Relaxed structures from a DFT study of these cases:
- a 2-atom Pt cluster on Mo(110)
- a single Pt adatom on Mo(110)
- a 3-atom Pt cluster on Mo(110)
- a 4-atom Pt cluster on Mo(110)
- a 5-atom Pt cluster on Mo(110)
- a 6-atom Pt cluster on Mo(110)

They can include metastable forms and reference structures, such as a clean host or a free molecule. Learned potentials proposed many of the starting structures, and made any amorphous part.

A slab (Mo96Pt6), relaxed in PBEsol with the first 48 atoms held:
102
Lattice="10.8412 -7.6659 0 7.2275 10.2212 0 0 0 25.0901" pbc="T T F"
Mo 7.227 -5.111 1.991
Mo 9.938 -5.111 1.991
Mo 3.614 -2.555 1.991
Mo 6.324 -2.555 1.991
Mo 9.034 -2.555 1.991
Mo 11.745 -2.555 1.991
Mo 0 0 1.991
Mo 2.71 0 1.991
Mo 5.42 0 1.991
Mo 8.13 0 1.991
Mo 10.841 0 1.991
Mo 13.552 0 1.991
Mo 1.807 2.555 1.991
Mo 4.517 2.555 1.991
Mo 7.227 2.555 1.991
Mo 9.937 2.555 1.991
Mo 12.649 2.555 1.991
Mo 15.359 2.555 1.991
Mo 3.614 5.111 1.991
Mo 6.324 5.111 1.991
Mo 9.035 5.111 1.991
Mo 11.745 5.111 1.991
Mo 5.42 7.666 1.991
Mo 8.13 7.666 1.991
Mo 9.034 -6.388 4.205
Mo 5.42 -3.833 4.205
Mo 8.13 -3.833 4.205
Mo 10.841 -3.833 4.205
Mo 1.807 -1.277 4.205
Mo 4.517 -1.277 4.205
Mo 7.227 -1.278 4.205
Mo 9.938 -1.278 4.205
Mo 12.649 -1.277 4.205
Mo 0.903 1.277 4.205
Mo 3.614 1.277 4.205
Mo 6.324 1.277 4.205
Mo 9.034 1.277 4.205
Mo 11.745 1.277 4.205
Mo 14.455 1.277 4.205
Mo 2.71 3.833 4.205
Mo 5.42 3.833 4.205
Mo 8.13 3.833 4.205
Mo 10.841 3.833 4.205
Mo 13.552 3.833 4.205
Mo 4.517 6.388 4.205
Mo 7.227 6.388 4.205
Mo 9.938 6.388 4.205
Mo 6.324 8.944 4.205
Mo 9.921 -5.123 6.439
Mo 3.627 -2.544 6.431
Mo 11.752 -2.544 6.432
Mo 8.152 -0.003 6.412
Mo 10.859 0.013 6.395
Mo 13.575 0.019 6.368
Mo 7.214 2.543 6.423
Mo 15.346 2.539 6.371
Mo 4.494 2.552 6.448
Mo 9.927 2.554 6.408
Mo 12.634 2.561 6.404
Mo 3.623 5.121 6.392
Mo 6.324 5.101 6.414
Mo 9.027 5.108 6.408
Mo 11.727 5.104 6.382
Mo 14.44 5.101 6.404
Mo 5.436 7.661 6.403
Mo 8.147 7.668 6.414
Mo 7.219 10.21 6.402
Mo 12.637 -5.107 6.48
Mo 6.34 -2.556 6.473
Mo 9.038 -2.554 6.48
Mo 2.71 0.011 6.457
Mo 5.422 -0.003 6.468
Mo 1.821 -1.288 8.544
Mo 12.77 -1.132 8.522
Mo 6.326 1.271 8.544
Mo 9.053 1.3 8.529
Mo 11.748 1.319 8.53
Mo 14.469 1.277 8.489
Mo 16.149 3.705 8.533
Mo 5.41 3.839 8.543
Mo 8.122 3.825 8.537
Mo 10.802 3.837 8.523
Mo 13.502 3.812 8.524
Mo 4.564 6.397 8.529
Mo 7.241 6.379 8.537
Mo 9.926 6.379 8.542
Mo 6.328 8.907 8.53
Mo 11.635 -6.51 8.647
Mo 10.812 -3.852 8.618
Mo 13.623 -3.694 8.638
Mo 4.555 -1.286 8.621
Mo 10.066 -1.161 8.633
Mo 12.547 6.292 8.571
Mo 8.048 -3.966 8.664
Mo 7.42 -1.215 8.667
Mo 3.515 1.331 8.66
Pt 6.31 -2.623 10.437
Pt 9.786 -5.294 10.49
Pt 12.572 -5.045 10.501
Pt 11.828 -2.336 10.457
Pt 9.094 -2.551 10.576
Pt 10.868 -3.834 12.322
